Relaxed structures: I4/mcm W5Si3(110) on Ibam Ba2ZnBi2(010)

3 cells of W5Si3(110) on 2 of Ba2ZnBi2(010), with [1-1-3] along [101]; the film is strained by +4.5% and −1.1% in the plane and −1.2% along its normal. The learned potential PET-MAD placed the film on the substrate, for up to three pairs of terminations. DFT then relaxed up to 6 Å on each side of the interface, with the rest of the substrate held and the rest of the film rigid, and the same atoms of each slab alone.

The interface (32 Ba, 32 Bi, 36 Si, 60 W and 16 Zn atoms), relaxed in r2SCAN+rVV10:
176
Lattice="7.094 7.3039 0 -7.094 7.3039 0 0 0 53.76" pbc="T T F"
Ba 0.004 1.566 6.68
Ba -3.549 5.75 6.677
Ba 3.545 5.75 6.677
Ba 0.004 8.87 6.68
Bi -0.001 5.175 6.933
Bi -3.544 9.451 6.933
Bi 3.55 9.451 6.933
Bi -0.001 12.478 6.933
Zn -1.774 3.657 8.588
Zn 1.774 3.661 8.59
Zn -1.774 10.961 8.588
Zn 1.774 10.964 8.59
Bi 0.003 2.123 10.185
Bi -3.546 5.183 10.186
Bi 3.547 5.183 10.186
Bi 0.003 9.427 10.185
Ba 0 5.791 10.541
Ba -3.547 8.817 10.541
Ba 3.547 8.817 10.541
Ba 0 13.095 10.541
Ba 0 2.139 13.839
Ba -3.547 5.165 13.839
Ba 3.547 5.165 13.839
Ba 0 9.443 13.839
Bi 0 5.776 14.163
Bi -3.547 8.831 14.163
Bi 3.547 8.831 14.163
Bi 0 13.08 14.163
Zn -5.321 7.304 15.786
Zn -1.774 7.304 15.786
Zn 1.774 7.304 15.786
Zn 5.321 7.304 15.786
Bi 0 1.528 17.409
Bi -3.547 5.776 17.409
Bi 3.547 5.776 17.409
Bi 0 8.831 17.409
Ba 0 5.165 17.734
Ba -3.547 9.443 17.734
Ba 3.547 9.443 17.734
Ba 0 12.469 17.734
Ba 0 1.513 21.032
Ba -3.547 5.791 21.032
Ba 3.547 5.791 21.032
Ba 0 8.817 21.032
Bi 0 5.179 21.357
Bi -3.547 9.428 21.357
Bi 3.547 9.428 21.357
Bi 0 12.483 21.357
Zn -1.774 3.652 22.98
Zn 1.774 3.652 22.98
Zn -1.774 10.956 22.98
Zn 1.774 10.956 22.98
Bi 0 2.124 24.603
Bi -3.547 5.179 24.603
Bi 3.547 5.179 24.603
Bi 0 9.428 24.603
Ba 0 5.791 24.928
Ba -3.547 8.817 24.928
Ba 3.547 8.817 24.928
Ba 0 13.095 24.928
Ba -0.02 2.071 28.138
Ba -3.565 5.203 28.145
Ba 3.492 5.215 28.145
Ba -0.058 9.33 28.25
Bi -0.044 12.98 28.373
Bi -0.027 5.784 28.451
Bi -3.629 8.963 28.631
Bi 3.544 8.903 28.727
Zn 5.293 7.165 30.148
Zn -5.273 7.149 30.174
Zn -2.107 7.23 30.395
Zn 1.843 7.237 30.424
Ba -0.148 4.946 31.74
Ba 0.009 12.135 31.798
Bi -0.091 0.953 32.158
Bi -0.117 8.723 32.155
Ba 3.65 9.444 32.392
Ba -3.855 9.453 32.356
Bi -3.641 5.808 33.093
Bi 3.383 5.821 33.053
Si -0.137 2.385 34.708
Si -0.13 7.043 34.682
W -5.904 7.14 34.723
W 5.63 7.141 34.724
W 1.222 4.694 34.845
W -1.445 9.547 34.834
W 1.175 9.55 34.828
Si -0.146 11.97 34.796
W -1.467 4.696 34.863
W -2.599 7.161 35.594
W 2.333 7.161 35.592
W -2.596 11.903 35.608
W 2.31 11.899 35.608
W -4.77 9.561 35.689
W 4.497 9.561 35.698
W -0.135 1.034 37.045
Si -2.569 4.696 37.034
Si 2.28 4.695 37.033
Si -4.832 7.085 36.984
Si 4.557 7.088 36.984
W -0.137 8.322 37.046
Si -2.553 9.543 37.041
Si 2.275 9.544 37.042
W -0.14 3.452 37.124
W -0.14 5.894 37.087
W -0.14 10.766 37.097
W -0.14 13.204 37.056
W 4.472 4.676 38.323
W -2.622 7.114 38.318
W 2.344 7.114 38.318
W -4.781 9.54 38.317
W 4.508 9.541 38.318
W 2.34 11.98 38.33
Si -0.137 2.201 39.334
Si -0.139 7.117 39.321
Si -0.14 12.004 39.319
W -1.574 4.684 39.385
W 1.302 4.683 39.389
W -5.792 7.106 39.37
W 5.516 7.104 39.369
W -1.574 9.537 39.382
W 1.299 9.536 39.381
Si -3.684 5.895 40.367
Si 3.409 5.893 40.37
Si -3.685 8.328 40.37
Si 3.41 8.329 40.367
Si -3.684 10.764 40.367
Si 3.409 10.762 40.37
W -1.574 2.242 41.36
W 1.298 2.241 41.359
W -1.574 7.111 41.36
W 1.298 7.111 41.359
W -1.574 11.98 41.36
W 1.298 11.98 41.359
Si -0.136 4.676 41.452
Si -0.136 9.545 41.452
Si -0.136 14.415 41.452
W -2.627 4.676 42.388
W 2.351 4.675 42.388
W -4.743 7.11 42.388
W 4.467 7.111 42.388
W -2.627 9.545 42.388
W 2.351 9.544 42.388
W -0.14 1.026 43.673
W -0.139 3.457 43.675
W -0.14 5.895 43.673
Si -2.544 7.107 43.73
Si 2.266 7.109 43.73
W -0.139 8.326 43.675
Si -4.828 9.544 43.73
Si 4.55 9.542 43.73
W -0.14 10.764 43.673
Si -2.544 11.977 43.73
Si 2.266 11.978 43.73
W -0.139 13.195 43.675
W -2.546 4.676 45.102
W 2.267 4.675 45.106
W -4.827 7.109 45.106
W 4.548 7.111 45.102
W -2.546 9.546 45.102
W 2.267 9.544 45.106
W -1.526 2.242 46.029
W 1.255 2.24 46.033
Si -0.138 4.68 46.043
W -1.526 7.111 46.029
W 1.255 7.109 46.033
Si -0.139 9.549 46.043
W -1.526 11.981 46.029
W 1.254 11.978 46.033
Si -0.138 14.418 46.043
Si -3.685 5.894 47.107
Si 3.414 5.893 47.112
Si -3.68 8.328 47.112
Si 3.409 8.329 47.107
Si -3.685 10.764 47.107
Si 3.414 10.762 47.112

The strained slab of I4/mcm W5Si3(110) alone (36 Si and 60 W atoms), relaxed in r2SCAN+rVV10:
96
Lattice="7.094 7.3039 0 -7.094 7.3039 0 0 0 25.6" pbc="T T F"
Si -0.146 2.232 6.507
Si -0.147 7.101 6.507
Si -0.147 11.971 6.507
W -1.441 4.667 6.784
W 1.146 4.667 6.784
W -5.947 7.102 6.784
W 5.655 7.102 6.784
W -1.441 9.537 6.784
W 1.145 9.536 6.784
W 4.511 4.667 7.613
W -2.584 7.102 7.612
W 2.289 7.102 7.613
W -4.803 9.537 7.613
W 4.512 9.537 7.613
W 2.29 11.971 7.613
Si -2.578 4.667 8.947
Si 2.285 4.667 8.947
Si -4.809 7.102 8.947
Si 4.516 7.102 8.947
Si -2.578 9.537 8.947
Si 2.285 9.536 8.947
W -0.147 1.016 8.972
W -0.146 3.449 8.972
W -0.147 5.886 8.972
W -0.147 8.318 8.972
W -0.146 10.755 8.972
W -0.147 13.187 8.972
W 4.477 4.668 10.258
W -2.617 7.102 10.258
W 2.324 7.101 10.258
W -4.77 9.536 10.258
W 4.477 9.537 10.258
W 2.324 11.971 10.258
Si -0.147 2.233 11.242
Si -0.147 7.102 11.242
Si -0.147 11.971 11.242
W -1.585 4.667 11.291
W 1.292 4.667 11.29
W -5.802 7.102 11.291
W 5.509 7.102 11.291
W -1.585 9.536 11.291
W 1.292 9.536 11.29
Si -3.693 5.885 12.297
Si 3.4 5.884 12.299
Si -3.694 8.319 12.299
Si 3.401 8.32 12.297
Si -3.693 10.755 12.297
Si 3.4 10.753 12.299
W -1.583 2.232 13.289
W 1.289 2.232 13.288
W -1.583 7.102 13.289
W 1.289 7.101 13.288
W -1.583 11.971 13.289
W 1.289 11.971 13.288
Si -0.145 4.667 13.381
Si -0.146 9.536 13.381
Si -0.145 14.405 13.381
W -2.637 4.667 14.317
W 2.342 4.666 14.317
W -4.752 7.1 14.317
W 4.457 7.101 14.317
W -2.637 9.536 14.317
W 2.342 9.535 14.317
W -0.15 1.016 15.602
W -0.148 3.448 15.604
W -0.15 5.886 15.602
W -0.148 8.317 15.604
W -0.15 10.755 15.602
W -0.148 13.186 15.604
Si -2.553 7.098 15.66
Si 2.257 7.1 15.66
Si -4.837 9.534 15.66
Si 4.541 9.533 15.66
Si -2.553 11.967 15.66
Si 2.257 11.969 15.66
W -2.555 4.667 17.031
W 2.258 4.665 17.036
W -4.836 7.1 17.036
W 4.539 7.101 17.031
W -2.555 9.536 17.031
W 2.258 9.535 17.036
W -1.536 2.233 17.958
W 1.245 2.23 17.962
Si -0.148 4.671 17.972
W -1.536 7.102 17.958
W 1.245 7.1 17.962
Si -0.148 9.54 17.972
W -1.536 11.971 17.958
W 1.245 11.969 17.962
Si -0.148 14.409 17.972
Si -3.695 5.885 19.036
Si 3.405 5.884 19.042
Si -3.689 8.318 19.042
Si 3.399 8.32 19.036
Si -3.695 10.754 19.036
Si 3.405 10.753 19.042

The interface (32 Ba, 32 Bi, 36 Si, 60 W and 16 Zn atoms), relaxed in r2SCAN+rVV10:
176
Lattice="7.094 7.3039 0 -7.094 7.3039 0 0 0 53.76" pbc="T T F"
Ba 0.004 1.566 6.59
Ba -3.549 5.75 6.587
Ba 3.545 5.75 6.587
Ba 0.004 8.87 6.59
Bi -0.001 5.175 6.843
Bi -3.544 9.451 6.843
Bi 3.55 9.451 6.843
Bi -0.001 12.478 6.843
Zn -1.774 3.657 8.498
Zn 1.774 3.661 8.5
Zn -1.774 10.961 8.498
Zn 1.774 10.964 8.5
Bi 0.003 2.123 10.095
Bi -3.546 5.183 10.096
Bi 3.547 5.183 10.096
Bi 0.003 9.427 10.095
Ba 0 5.791 10.451
Ba -3.547 8.817 10.451
Ba 3.547 8.817 10.451
Ba 0 13.095 10.451
Ba 0 2.139 13.748
Ba -3.547 5.165 13.748
Ba 3.547 5.165 13.748
Ba 0 9.443 13.748
Bi 0 5.776 14.073
Bi -3.547 8.831 14.073
Bi 3.547 8.831 14.073
Bi 0 13.08 14.073
Zn -5.321 7.304 15.696
Zn -1.774 7.304 15.696
Zn 1.774 7.304 15.696
Zn 5.321 7.304 15.696
Bi 0 1.528 17.319
Bi -3.547 5.776 17.319
Bi 3.547 5.776 17.319
Bi 0 8.831 17.319
Ba 0 5.165 17.644
Ba -3.547 9.443 17.644
Ba 3.547 9.443 17.644
Ba 0 12.469 17.644
Ba 0 1.513 20.942
Ba -3.547 5.791 20.942
Ba 3.547 5.791 20.942
Ba 0 8.817 20.942
Bi 0 5.179 21.267
Bi -3.547 9.428 21.267
Bi 3.547 9.428 21.267
Bi 0 12.483 21.267
Zn -1.774 3.652 22.89
Zn 1.774 3.652 22.89
Zn -1.774 10.956 22.89
Zn 1.774 10.956 22.89
Bi 0 2.124 24.513
Bi -3.547 5.179 24.513
Bi 3.547 5.179 24.513
Bi 0 9.428 24.513
Ba 0 5.791 24.838
Ba -3.547 8.817 24.838
Ba 3.547 8.817 24.838
Ba 0 13.095 24.838
Ba 3.563 5.16 28.088
Ba -0.064 9.408 28.096
Ba 0.005 2.093 28.177
Ba -3.599 5.171 28.176
Bi -3.599 8.846 28.405
Bi 0 13.023 28.403
Bi -0.05 5.759 28.483
Bi 3.545 8.807 28.483
Zn 1.744 7.28 30.047
Zn 5.45 7.249 30.115
Zn -1.961 7.313 30.125
Zn -5.35 7.277 30.172
Bi 3.619 5.664 31.718
Bi -0.133 8.889 31.725
Ba 0.009 5.285 31.949
Ba -3.757 9.566 31.939
Ba 0.143 12.295 31.937
Bi -0.042 1.362 31.971
Bi -3.568 5.884 31.971
Ba 3.478 9.258 31.954
Si -1.819 3.63 34.022
Si 5.168 6.181 34.029
Si -1.711 8.368 34.034
W -3.907 7.228 34.836
W -6.824 7.321 34.835
Si 1.711 2.371 34.876
W 3.085 4.856 34.905
Si 1.728 7.275 34.857
W 0.37 9.694 34.903
Si 1.744 12.18 34.877
W 0.351 4.761 35.093
W 3.104 9.792 35.092
W -2.91 9.79 35.802
W -0.73 12.065 35.802
W -0.777 2.311 35.899
W -2.865 4.935 35.901
W -0.681 7.144 35.88
W 4.137 7.405 35.877
W 1.698 3.609 37.238
Si 4.117 4.819 37.187
W -5.388 6.055 37.223
W 1.767 6.062 37.243
Si 6.44 7.239 37.188
Si -2.987 7.31 37.19
W -5.347 8.495 37.222
W 1.688 8.488 37.242
Si -0.662 9.731 37.187
W 1.756 10.941 37.239
Si -0.693 4.827 37.294
Si 4.145 9.72 37.294
W -0.762 7.271 38.54
W 4.216 7.278 38.539
W -2.867 9.713 38.505
W -0.773 12.14 38.506
W -0.716 2.38 38.56
W -2.926 4.865 38.562
Si 1.749 2.389 39.497
Si 1.726 7.274 39.5
Si 1.703 12.16 39.498
W 0.291 4.841 39.58
W 3.162 4.838 39.58
W -6.803 7.276 39.58
W -3.932 7.273 39.58
W 0.292 9.71 39.58
W 3.162 9.708 39.58
Si -1.822 3.622 40.568
Si -1.821 6.058 40.566
Si 5.272 6.057 40.568
Si -1.822 8.492 40.568
Si 5.273 8.493 40.566
Si -1.821 10.928 40.566
W 0.289 2.405 41.558
W -3.933 4.84 41.557
W 0.289 7.274 41.558
W 3.161 7.274 41.557
W -3.933 9.709 41.557
W 0.289 12.144 41.558
Si 1.727 4.84 41.65
Si -5.367 7.274 41.65
Si 1.727 9.709 41.65
W -0.763 4.838 42.59
W 4.215 4.841 42.589
W -2.88 7.276 42.589
W 6.331 7.272 42.59
W -0.763 9.707 42.59
W 4.215 9.711 42.589
Si -0.688 2.383 43.915
W 1.737 3.623 43.878
Si -2.959 4.854 43.914
W -5.357 6.058 43.878
W 1.709 6.053 43.877
Si -0.688 7.252 43.915
Si 4.135 7.288 43.914
W -5.385 8.488 43.877
W 1.737 8.493 43.878
Si -2.959 9.723 43.914
W 1.709 10.923 43.877
Si -0.688 12.122 43.915
W -0.702 4.748 45.293
W 4.152 4.931 45.296
W 6.392 7.183 45.293
W -2.943 7.365 45.296
W -0.702 9.617 45.293
W 4.152 9.8 45.296
W 0.317 2.357 46.172
W -3.952 4.886 46.176
W 0.317 7.226 46.172
W 3.142 7.32 46.176
W -3.952 9.755 46.176
W 0.317 12.095 46.172
Si 1.728 4.841 46.285
Si -5.366 7.276 46.285
Si 1.728 9.71 46.285
Si -1.821 6.06 47.173
Si 5.273 8.494 47.173
Si -1.821 10.929 47.173

The strained slab of I4/mcm W5Si3(110) alone (36 Si and 60 W atoms), relaxed in r2SCAN+rVV10:
96
Lattice="7.094 7.3039 0 -7.094 7.3039 0 0 0 26.88" pbc="T T F"
Si -1.83 3.618 6.864
Si 5.264 6.052 6.864
Si -1.83 8.487 6.864
Si 1.717 2.4 7.687
Si 1.717 7.269 7.687
Si 1.717 12.139 7.687
W 0.305 4.778 7.87
W 3.132 4.891 7.869
W -6.79 7.212 7.87
W -3.962 7.326 7.87
W 0.304 9.647 7.87
W 3.132 9.761 7.87
W -0.763 2.277 8.723
W -2.896 4.959 8.723
W -0.763 7.146 8.723
W 4.198 7.393 8.723
W -2.896 9.828 8.723
W -0.763 12.015 8.723
W 1.679 3.608 10.097
Si -0.679 4.826 10.111
Si 4.113 4.843 10.111
W -5.415 6.043 10.097
W 1.756 6.062 10.097
Si -2.981 7.278 10.111
Si 6.415 7.261 10.111
W -5.338 8.496 10.097
W 1.679 8.477 10.097
Si -0.679 9.695 10.111
Si 4.113 9.713 10.111
W 1.756 10.931 10.097
W -0.756 2.39 11.402
W -2.904 4.846 11.402
W -0.756 7.259 11.402
W 4.191 7.28 11.402
W -2.904 9.715 11.402
W -0.756 12.128 11.402
Si 1.717 2.4 12.367
W 0.282 4.836 12.45
W -6.811 7.271 12.45
Si 1.717 7.27 12.367
W 0.282 9.705 12.45
Si 1.717 12.139 12.367
W 3.153 4.834 12.45
W -3.941 7.268 12.45
W 3.153 9.703 12.45
Si -1.831 3.617 13.438
Si -1.83 6.053 13.436
Si 5.263 6.052 13.438
Si -1.831 8.487 13.438
Si 5.264 8.488 13.436
Si -1.83 10.923 13.436
W 0.28 2.4 14.428
W -3.942 4.835 14.427
W 0.28 7.27 14.428
W 3.152 7.269 14.427
W -3.942 9.704 14.427
W 0.28 12.139 14.428
Si 1.718 4.835 14.52
Si -5.376 7.269 14.52
Si 1.718 9.704 14.52
W -0.772 4.833 15.46
W 4.205 4.837 15.459
W -2.888 7.271 15.459
W 6.322 7.267 15.46
W -0.772 9.702 15.46
W 4.205 9.706 15.459
W 1.728 3.619 16.748
W 1.7 6.048 16.747
W -5.366 6.053 16.748
W -5.394 8.483 16.747
W 1.728 8.488 16.748
W 1.7 10.918 16.747
Si -0.697 2.378 16.785
Si -2.968 4.849 16.784
Si -0.697 7.247 16.785
Si 4.126 7.283 16.784
Si -2.968 9.718 16.784
Si -0.697 12.117 16.785
W -0.711 4.743 18.163
W 4.143 4.926 18.166
W 6.383 7.178 18.163
W -2.952 7.361 18.166
W -0.711 9.613 18.163
W 4.143 9.795 18.166
W 0.308 2.352 19.042
W -3.961 4.881 19.046
W 0.308 7.221 19.042
W 3.133 7.315 19.046
W -3.961 9.75 19.046
W 0.308 12.09 19.042
Si 1.719 4.836 19.154
Si -5.375 7.271 19.154
Si 1.719 9.705 19.154
Si -1.83 6.055 20.043
Si 5.264 8.489 20.043
Si -1.83 10.924 20.043

The interface (32 Ba, 32 Bi, 36 Si, 60 W and 16 Zn atoms), relaxed in r2SCAN+rVV10:
176
Lattice="7.094 7.3039 0 -7.094 7.3039 0 0 0 53.76" pbc="T T F"
Ba 0.004 1.566 6.807
Ba -3.549 5.75 6.804
Ba 3.545 5.75 6.804
Ba 0.004 8.87 6.807
Bi -0.001 5.175 7.06
Bi -3.544 9.451 7.06
Bi 3.55 9.451 7.06
Bi -0.001 12.478 7.06
Zn -1.774 3.657 8.715
Zn 1.774 3.661 8.717
Zn -1.774 10.961 8.715
Zn 1.774 10.964 8.717
Bi 0.003 2.123 10.312
Bi -3.546 5.183 10.313
Bi 3.547 5.183 10.313
Bi 0.003 9.427 10.312
Ba 0 5.791 10.668
Ba -3.547 8.817 10.668
Ba 3.547 8.817 10.668
Ba 0 13.095 10.668
Ba 0 2.139 13.966
Ba -3.547 5.165 13.966
Ba 3.547 5.165 13.966
Ba 0 9.443 13.966
Bi 0 5.776 14.29
Bi -3.547 8.831 14.29
Bi 3.547 8.831 14.29
Bi 0 13.08 14.29
Zn -5.321 7.304 15.913
Zn -1.774 7.304 15.913
Zn 1.774 7.304 15.913
Zn 5.321 7.304 15.913
Bi 0 1.528 17.536
Bi -3.547 5.776 17.536
Bi 3.547 5.776 17.536
Bi 0 8.831 17.536
Ba 0 5.165 17.861
Ba -3.547 9.443 17.861
Ba 3.547 9.443 17.861
Ba 0 12.469 17.861
Ba 0 1.513 21.159
Ba -3.547 5.791 21.159
Ba 3.547 5.791 21.159
Ba 0 8.817 21.159
Bi 0 5.179 21.484
Bi -3.547 9.428 21.484
Bi 3.547 9.428 21.484
Bi 0 12.483 21.484
Zn -1.774 3.652 23.107
Zn 1.774 3.652 23.107
Zn -1.774 10.956 23.107
Zn 1.774 10.956 23.107
Bi 0 2.124 24.73
Bi -3.547 5.179 24.73
Bi 3.547 5.179 24.73
Bi 0 9.428 24.73
Ba 0 5.791 25.055
Ba -3.547 8.817 25.055
Ba 3.547 8.817 25.055
Ba 0 13.095 25.055
Ba 3.499 5.211 28.307
Ba -0.081 9.438 28.326
Ba -0.106 2.154 28.364
Ba -3.586 5.231 28.373
Bi -3.603 8.859 28.634
Bi -0.043 5.772 28.732
Bi 3.426 8.895 28.66
Bi -0.052 13.081 28.654
Zn 1.672 7.349 30.325
Zn -5.447 7.373 30.32
Zn 5.179 7.371 30.305
Zn -1.808 7.338 30.383
Bi -0.228 1.524 31.994
Bi 3.539 5.867 31.957
Bi -3.563 5.883 32.056
Ba -3.862 9.624 32.053
Ba -0.003 12.444 32.146
Bi -0.186 8.736 32.179
Ba 3.201 9.597 32.266
Ba 0.064 5.12 32.377
Si -2.188 6.258 34.535
Si 4.984 6.289 34.523
Si -2.064 11.122 34.498
Si -2.055 3.805 34.55
Si -2.062 8.686 34.573
Si 5.138 8.701 34.578
Si 1.514 5.054 35.486
Si -5.625 7.476 35.463
W 0.139 7.494 35.469
Si 1.453 9.93 35.467
W 0.218 2.616 35.581
W -4.371 5.036 35.568
W 2.844 7.502 35.571
W -4.199 9.914 35.593
W 0.028 12.369 35.593
W 3.903 5.048 36.508
W -0.914 5.052 36.501
W -3.233 7.451 36.535
W 6.18 7.51 36.545
W -0.943 9.911 36.514
W 3.871 9.927 36.514
Si -3.224 5.045 37.846
Si -0.9 7.486 37.827
Si -0.925 2.621 37.853
W 1.467 3.84 37.881
W -5.625 6.267 37.888
W 1.48 6.262 37.87
Si 3.871 7.471 37.862
W -5.607 8.697 37.883
W 1.476 8.704 37.864
Si -3.219 9.933 37.876
W 1.48 11.125 37.879
Si -0.924 12.336 37.882
W -1.022 5.06 39.176
W 3.979 5.051 39.194
W -3.107 7.474 39.189
W 6.068 7.49 39.198
W -1.035 9.908 39.193
W 3.967 9.916 39.195
Si 1.472 5.05 40.135
Si -5.622 7.484 40.135
Si 1.472 9.919 40.135
W 0.039 2.615 40.226
W -4.185 5.047 40.227
W 0.039 7.484 40.226
W 2.909 7.481 40.227
W -4.185 9.916 40.227
W 0.039 12.353 40.226
Si -2.074 3.832 41.212
Si -2.075 6.265 41.214
Si 5.02 6.266 41.212
Si -2.074 8.701 41.212
Si 5.019 8.7 41.214
Si -2.075 11.134 41.214
W 0.032 0.18 42.201
W 0.032 5.049 42.201
W 2.913 5.049 42.202
W -4.181 7.484 42.202
W 0.032 9.918 42.201
W 2.913 9.918 42.202
Si 1.474 2.614 42.264
Si 1.474 7.484 42.264
Si 1.474 12.353 42.264
W -0.995 2.614 43.243
W -3.151 5.048 43.246
W -0.995 7.483 43.243
W 3.943 7.482 43.246
W -3.151 9.917 43.246
W -0.995 12.352 43.243
W 1.469 3.828 44.517
W -5.625 6.263 44.517
W 1.472 6.269 44.517
W -5.622 8.704 44.517
W 1.469 8.697 44.517
W 1.472 11.139 44.517
Si -0.976 5.047 44.556
Si 3.923 5.045 44.556
Si -3.171 7.48 44.556
Si 6.118 7.481 44.556
Si -0.976 9.916 44.556
Si 3.923 9.915 44.556
W -0.883 2.613 45.887
W -3.267 5.048 45.888
W -0.883 7.483 45.887
W 3.827 7.483 45.888
W -3.267 9.918 45.888
W -0.883 12.352 45.887
W 0.207 5.047 46.712
W 2.736 5.046 46.71
W -6.887 7.481 46.712
W -4.358 7.481 46.71
W 0.207 9.916 46.712
W 2.736 9.915 46.71
Si 1.473 2.612 46.955
Si 1.473 7.481 46.955
Si 1.473 12.35 46.955

The strained slab of I4/mcm W5Si3(110) alone (36 Si and 60 W atoms), relaxed in r2SCAN+rVV10:
96
Lattice="7.094 7.3039 0 -7.094 7.3039 0 0 0 25.6" pbc="T T F"
Si -2.089 3.858 6.617
Si -2.089 6.293 6.617
Si 5.005 6.293 6.617
Si -2.089 8.728 6.617
Si 5.005 8.728 6.617
Si -2.089 11.162 6.617
Si 1.458 5.076 7.542
Si -5.636 7.51 7.542
Si 1.458 9.945 7.542
W 0.07 2.642 7.672
W -4.248 5.076 7.671
W 0.07 7.511 7.672
W 2.846 7.511 7.671
W -4.248 9.945 7.671
W 0.07 12.38 7.672
W -0.952 5.076 8.6
W 3.867 5.076 8.6
W -3.227 7.51 8.6
W 6.142 7.511 8.6
W -0.952 9.945 8.6
W 3.867 9.945 8.6
Si -0.935 2.641 9.953
W 1.457 3.866 9.965
Si -3.244 5.075 9.953
W -5.637 6.301 9.965
W 1.458 6.286 9.964
Si -0.935 7.51 9.953
Si 3.849 7.51 9.953
W -5.636 8.72 9.964
W 1.457 8.735 9.965
Si -3.245 9.945 9.953
W 1.458 11.155 9.964
Si -0.935 12.38 9.953
W -1.047 5.077 11.269
W 3.962 5.075 11.269
W -3.132 7.51 11.269
W 6.047 7.511 11.269
W -1.047 9.946 11.269
W 3.962 9.945 11.269
Si 1.456 5.077 12.222
Si -5.638 7.512 12.222
Si 1.456 9.947 12.222
W 0.023 2.642 12.313
W -4.2 5.074 12.313
W 0.023 7.511 12.313
W 2.894 7.509 12.313
W -4.2 9.944 12.313
W 0.023 12.381 12.313
Si -2.09 3.86 13.299
Si -2.09 6.293 13.301
Si 5.004 6.294 13.299
Si -2.09 8.729 13.299
Si 5.004 8.727 13.301
Si -2.09 11.162 13.301
W 0.017 0.207 14.288
W 0.017 5.077 14.288
W 2.898 5.077 14.288
W -4.196 7.512 14.288
W 0.017 9.946 14.288
W 2.898 9.946 14.288
Si 1.458 2.642 14.351
Si 1.458 7.511 14.351
Si 1.458 12.381 14.351
W -1.011 2.641 15.33
W -3.167 5.075 15.333
W -1.011 7.511 15.33
W 3.927 7.51 15.333
W -3.167 9.945 15.333
W -1.011 12.38 15.33
W 1.453 3.856 16.604
Si -0.992 5.074 16.643
Si 3.907 5.073 16.643
W -5.641 6.29 16.604
W 1.457 6.297 16.603
Si -3.187 7.508 16.643
Si 6.102 7.509 16.643
W -5.637 8.732 16.603
W 1.453 8.725 16.604
Si -0.992 9.944 16.643
Si 3.907 9.942 16.643
W 1.457 11.166 16.603
W -0.898 2.641 17.974
W -3.283 5.076 17.975
W -0.898 7.51 17.974
W 3.811 7.511 17.975
W -3.283 9.945 17.975
W -0.898 12.38 17.974
W 0.191 0.205 18.799
W 0.191 5.074 18.799
W 2.72 5.074 18.797
W -4.373 7.508 18.797
W 0.191 9.944 18.799
W 2.72 9.943 18.797
Si 1.457 2.639 19.042
Si 1.457 7.509 19.042
Si 1.457 12.378 19.042
